Relaxed structures: C2/m AlWO4(20-1) on F-43m CdS(110)

2 cells of AlWO4(20-1) on 3 of CdS(110), with [010] along [001]; the film is strained by +2.7% and −1.3% in the plane and −0.7% along its normal. The learned potential PET-MAD placed the film on the substrate, for up to three pairs of terminations. DFT then relaxed up to 6 Å on each side of the interface, with the rest of the substrate held and the rest of the film rigid, and the same atoms of each slab alone.

The interface (28 Al, 33 Cd, 112 O, 33 S and 28 W atoms), relaxed in r2SCAN+rVV10:
234
Lattice="0 5.862 0 -12.4352 0 0 0 0 60.48" pbc="T T F"
S -10.355 1.59 7.607
S -6.21 1.59 7.607
S -2.065 1.59 7.607
Cd -12.429 0.443 8.256
Cd -8.283 0.443 8.256
Cd -4.138 0.443 8.256
Cd -10.358 2.965 9.704
Cd -6.213 2.965 9.704
Cd -2.067 2.965 9.704
S -12.43 4.418 9.873
S -8.285 4.418 9.873
S -4.14 4.418 9.873
S -10.359 1.511 11.845
S -6.214 1.511 11.845
S -2.069 1.511 11.845
Cd -12.432 0.048 11.939
Cd -8.287 0.048 11.939
Cd -4.142 0.048 11.939
Cd -10.363 2.931 13.949
Cd -6.218 2.931 13.949
Cd -2.072 2.931 13.949
S -8.29 4.396 13.949
S -4.145 4.396 13.949
S 0 4.396 13.949
Cd -8.29 0 16.021
Cd -4.145 0 16.021
Cd 0 0 16.021
S -10.363 1.466 16.021
S -6.218 1.466 16.021
S -2.072 1.466 16.021
Cd -10.363 2.931 18.094
Cd -6.218 2.931 18.094
Cd -2.072 2.931 18.094
S -8.29 4.396 18.094
S -4.145 4.396 18.094
S 0 4.396 18.094
Cd -8.29 0 20.166
Cd -4.145 0 20.166
Cd 0 0 20.166
S -10.363 1.466 20.166
S -6.218 1.466 20.166
S -2.072 1.466 20.166
Cd -10.363 2.931 22.239
Cd -6.218 2.931 22.239
Cd -2.072 2.931 22.239
S -8.29 4.396 22.239
S -4.145 4.396 22.239
S 0 4.396 22.239
Cd -4.187 0.148 24.152
S -2.015 1.431 24.246
S -6.325 1.467 24.286
Cd -12.345 5.855 24.317
Cd -8.384 5.821 24.355
S -10.361 1.573 24.457
S -4.197 4.269 26.006
Cd -2 3.026 26.233
Cd -6.358 2.979 26.361
S -12.38 4.471 26.466
S -8.394 4.47 26.541
Cd -10.389 2.882 26.718
Cd -4.132 0.281 27.53
Cd -0.179 0.358 28.286
S -6.056 1.531 28.349
S -2.286 1.652 28.27
Cd -8.222 0.308 28.441
S -10.448 1.549 28.943
O -1.053 5.324 30.308
O -7.689 2.396 30.361
O -7.404 5.329 30.562
O -1.05 2.396 30.655
O -5.446 3.82 31.641
O -3.099 0.893 31.687
O -5.454 0.957 31.687
W -7.384 3.722 31.734
O -3.097 3.882 31.67
W -1.151 3.98 31.741
O -11.673 0.845 31.803
W -1.153 0.808 31.775
O -9.308 0.907 31.828
W -7.382 1.071 31.768
Al -10.52 2.365 31.758
O -9.326 3.848 31.76
O -11.662 3.902 31.75
Al -4.313 5.321 31.852
Al -4.234 2.389 31.997
Al -10.44 5.304 32.088
O -1.206 2.395 33.095
O -7.402 5.314 33.08
O -7.389 2.415 33.243
O -1.166 5.304 33.242
O -10.543 2.392 33.628
O -4.323 5.316 33.635
O -4.274 2.393 33.812
O -10.498 5.311 33.872
Al -1.227 2.39 34.949
Al -7.449 5.321 34.936
W -4.3 0.786 35.107
O -12.403 0.945 35.081
O -6.181 0.908 35.071
O -2.42 0.894 35.065
O -8.632 0.953 35.063
W -10.518 1.062 35.106
W -10.518 3.709 35.108
O -12.401 3.83 35.089
O -8.634 3.83 35.075
O -6.181 3.876 35.081
O -2.419 3.883 35.07
W -4.3 3.989 35.106
Al -7.38 2.393 35.167
Al -1.149 5.317 35.163
O -4.326 2.393 36.361
O -10.544 5.324 36.361
O -10.483 2.384 36.564
O -4.266 5.315 36.564
O -1.224 2.391 36.863
O -7.442 5.322 36.863
O -7.396 2.385 37.066
O -1.178 5.316 37.066
Al -4.355 2.393 38.226
Al -10.572 5.324 38.226
W -7.417 0.783 38.341
O -9.294 0.891 38.348
O -5.529 0.889 38.334
O -11.752 0.959 38.331
O -3.087 0.966 38.342
W -1.197 1.055 38.336
W -1.2 3.714 38.341
O -11.747 3.82 38.334
O -3.076 3.822 38.348
O -9.304 3.897 38.342
O -5.535 3.89 38.331
W -7.415 3.986 38.336
Al -10.477 2.389 38.452
Al -4.259 5.32 38.452
O -7.438 2.393 39.612
O -1.221 5.324 39.612
O -1.161 2.384 39.816
O -7.378 5.315 39.816
O -4.337 2.391 40.114
O -10.554 5.322 40.114
O -10.508 2.385 40.317
O -4.291 5.316 40.317
Al -7.467 2.393 41.477
Al -1.25 5.324 41.477
W -10.53 0.783 41.592
O -12.406 0.891 41.6
O -8.641 0.889 41.585
O -6.199 0.966 41.593
O -2.43 0.959 41.582
W -4.309 1.055 41.588
W -4.312 3.714 41.592
O -6.189 3.822 41.6
O -2.424 3.82 41.585
O -12.417 3.897 41.593
O -8.647 3.89 41.582
W -10.527 3.986 41.588
Al -1.154 2.389 41.703
Al -7.371 5.32 41.703
O -10.551 2.393 42.863
O -4.333 5.324 42.863
O -4.273 2.384 43.067
O -10.49 5.315 43.067
O -7.449 2.391 43.365
O -1.231 5.322 43.365
O -1.185 2.385 43.568
O -7.403 5.316 43.568
Al -10.579 2.393 44.728
Al -4.362 5.324 44.728
W -1.207 0.783 44.843
O -11.754 0.889 44.837
O -9.311 0.966 44.844
O -5.542 0.959 44.833
W -7.422 1.055 44.839
W -7.424 3.714 44.843
O -5.536 3.82 44.837
O -11.759 3.89 44.833
O -3.094 3.897 44.844
W -1.204 3.986 44.839
O -3.083 0.891 44.851
O -9.301 3.822 44.851
Al -4.266 2.389 44.954
Al -10.484 5.32 44.954
O -1.228 2.393 46.114
O -7.445 5.324 46.114
O -7.385 2.384 46.318
O -1.167 5.315 46.318
O -10.561 2.391 46.616
O -4.344 5.322 46.616
O -4.297 2.385 46.819
O -10.515 5.316 46.819
Al -1.256 2.39 48.016
Al -7.473 5.321 48.016
W -4.317 0.782 48.07
O -6.206 0.878 48.149
O -2.427 0.894 48.138
O -12.424 0.968 48.144
O -8.646 0.954 48.137
W -10.535 1.064 48.067
W -10.534 3.713 48.07
O -12.424 3.809 48.149
O -8.645 3.825 48.138
O -6.206 3.899 48.144
O -2.428 3.885 48.137
W -4.318 3.995 48.067
Al -7.378 2.389 48.237
Al -1.16 5.32 48.237
O -4.342 2.39 49.359
O -10.559 5.321 49.359
O -10.506 2.387 49.545
O -4.288 5.318 49.545
O -1.243 2.388 50.031
O -7.461 5.319 50.031
O -7.41 2.392 50.142
O -1.192 5.323 50.142
Al -4.374 2.389 51.132
Al -10.591 5.321 51.132
Al -10.519 2.389 51.306
Al -4.301 5.32 51.306
W -7.444 0.815 51.495
O -11.713 0.941 51.507
O -9.386 0.884 51.513
O -5.498 0.904 51.501
O -3.171 0.961 51.517
W -1.229 1.016 51.484
W -1.227 3.746 51.495
O -11.715 3.835 51.501
O -3.168 3.815 51.513
O -9.389 3.892 51.517
W -7.446 3.947 51.484
O -5.495 3.872 51.507
O -7.473 2.385 52.585
O -1.256 5.316 52.585
O -1.161 2.386 52.851
O -7.379 5.317 52.851

The strained slab of C2/m AlWO4(20-1) alone (28 Al, 112 O and 28 W atoms), relaxed in r2SCAN+rVV10:
168
Lattice="0 5.862 0 -12.4352 0 0 0 0 35.84" pbc="T T F"
O -7.664 2.407 6.671
O -1.445 5.338 6.671
O -1.037 2.407 6.916
O -7.255 5.338 6.916
W -1.102 0.818 8.034
O -11.616 0.895 7.996
O -5.399 0.987 7.996
W -7.32 1.065 8.034
W -7.32 3.749 8.034
O -5.399 3.827 7.996
O -11.616 3.918 7.995
W -1.102 3.996 8.034
O -9.289 0.947 8.077
O -3.071 0.935 8.078
O -9.289 3.866 8.077
O -3.071 3.878 8.078
Al -10.46 2.407 8.195
Al -4.242 5.338 8.195
Al -4.173 2.406 8.386
Al -10.39 5.337 8.386
O -1.193 2.407 9.393
O -7.411 5.338 9.393
O -7.385 2.407 9.524
O -1.167 5.338 9.524
O -10.56 2.407 9.974
O -4.342 5.338 9.974
O -4.292 2.405 10.178
O -10.509 5.336 10.178
Al -1.238 2.407 11.253
Al -7.456 5.338 11.253
W -4.311 0.803 11.445
O -6.194 0.922 11.401
O -2.427 0.911 11.386
O -12.413 0.96 11.4
O -8.645 0.971 11.383
W -10.529 1.077 11.443
W -10.528 3.734 11.445
O -8.645 3.842 11.386
O -12.412 3.854 11.401
O -6.196 3.891 11.4
O -2.427 3.902 11.383
W -4.311 4.008 11.443
Al -7.385 2.406 11.474
Al -1.168 5.337 11.474
O -4.333 2.41 12.69
O -10.551 5.341 12.69
O -10.49 2.401 12.894
O -4.273 5.332 12.894
O -1.231 2.409 13.192
O -7.449 5.34 13.192
O -7.403 2.402 13.395
O -1.185 5.333 13.395
Al -4.362 2.411 14.555
Al -10.579 5.342 14.555
W -7.424 0.8 14.671
O -9.301 0.908 14.678
O -5.536 0.906 14.664
O -11.759 0.976 14.661
O -3.094 0.983 14.672
W -1.204 1.072 14.666
W -1.206 3.732 14.671
O -11.754 3.837 14.664
O -3.083 3.839 14.678
O -9.311 3.914 14.672
O -5.542 3.907 14.661
W -7.421 4.003 14.666
Al -10.484 2.406 14.781
Al -4.266 5.337 14.781
O -7.445 2.41 15.941
O -1.228 5.341 15.941
O -1.167 2.401 16.145
O -7.385 5.332 16.145
O -4.343 2.409 16.444
O -10.561 5.34 16.444
O -10.515 2.402 16.646
O -4.297 5.333 16.646
Al -7.474 2.411 17.806
Al -1.256 5.342 17.806
W -10.536 0.8 17.922
O -12.413 0.908 17.929
O -8.648 0.906 17.915
O -6.206 0.983 17.923
O -2.436 0.976 17.912
W -4.316 1.072 17.917
W -4.319 3.732 17.922
O -6.196 3.839 17.929
O -2.431 3.837 17.915
O -12.424 3.914 17.923
O -8.654 3.907 17.912
W -10.534 4.003 17.917
Al -1.161 2.406 18.033
Al -7.378 5.337 18.033
O -10.557 2.41 19.192
O -4.34 5.341 19.192
O -4.28 2.401 19.396
O -10.497 5.332 19.396
O -7.456 2.409 19.695
O -1.238 5.34 19.695
O -1.192 2.402 19.897
O -7.41 5.333 19.897
Al -10.586 2.411 21.058
Al -4.369 5.342 21.058
W -1.214 0.8 21.173
O -11.761 0.906 21.166
O -3.09 0.908 21.18
O -9.318 0.983 21.174
O -5.549 0.976 21.163
W -7.428 1.072 21.168
W -7.431 3.732 21.173
O -9.308 3.839 21.18
O -5.543 3.837 21.166
O -11.766 3.907 21.163
O -3.101 3.914 21.174
W -1.211 4.003 21.168
Al -4.273 2.406 21.284
Al -10.49 5.337 21.284
O -1.234 2.41 22.444
O -7.452 5.341 22.444
O -7.392 2.401 22.647
O -1.174 5.332 22.647
O -10.568 2.409 22.946
O -4.35 5.34 22.946
O -4.304 2.402 23.149
O -10.522 5.333 23.149
Al -1.262 2.407 24.346
Al -7.48 5.338 24.346
W -4.324 0.8 24.4
W -10.542 1.081 24.396
W -10.541 3.731 24.4
W -4.324 4.012 24.396
O -6.213 0.895 24.479
O -2.434 0.911 24.467
O -12.431 0.985 24.474
O -8.653 0.971 24.467
O -12.431 3.826 24.479
O -8.652 3.842 24.467
O -6.213 3.916 24.474
O -2.435 3.902 24.467
Al -7.384 2.406 24.567
Al -1.167 5.337 24.567
O -4.349 2.407 25.688
O -10.566 5.338 25.688
O -10.512 2.405 25.875
O -4.295 5.336 25.875
O -1.25 2.406 26.361
O -7.468 5.337 26.361
O -7.417 2.409 26.471
O -1.199 5.34 26.471
Al -4.381 2.407 27.462
Al -10.598 5.338 27.462
Al -10.526 2.406 27.636
Al -4.308 5.337 27.636
W -7.451 0.832 27.825
O -9.392 0.901 27.843
O -5.504 0.921 27.83
O -11.72 0.958 27.837
O -3.178 0.978 27.847
W -1.236 1.033 27.814
O -3.175 3.832 27.843
W -1.234 3.763 27.825
O -11.722 3.852 27.83
O -9.396 3.909 27.847
O -5.502 3.889 27.837
W -7.453 3.964 27.814
O -7.48 2.402 28.915
O -1.263 5.333 28.915
O -1.168 2.404 29.181
O -7.386 5.334 29.181
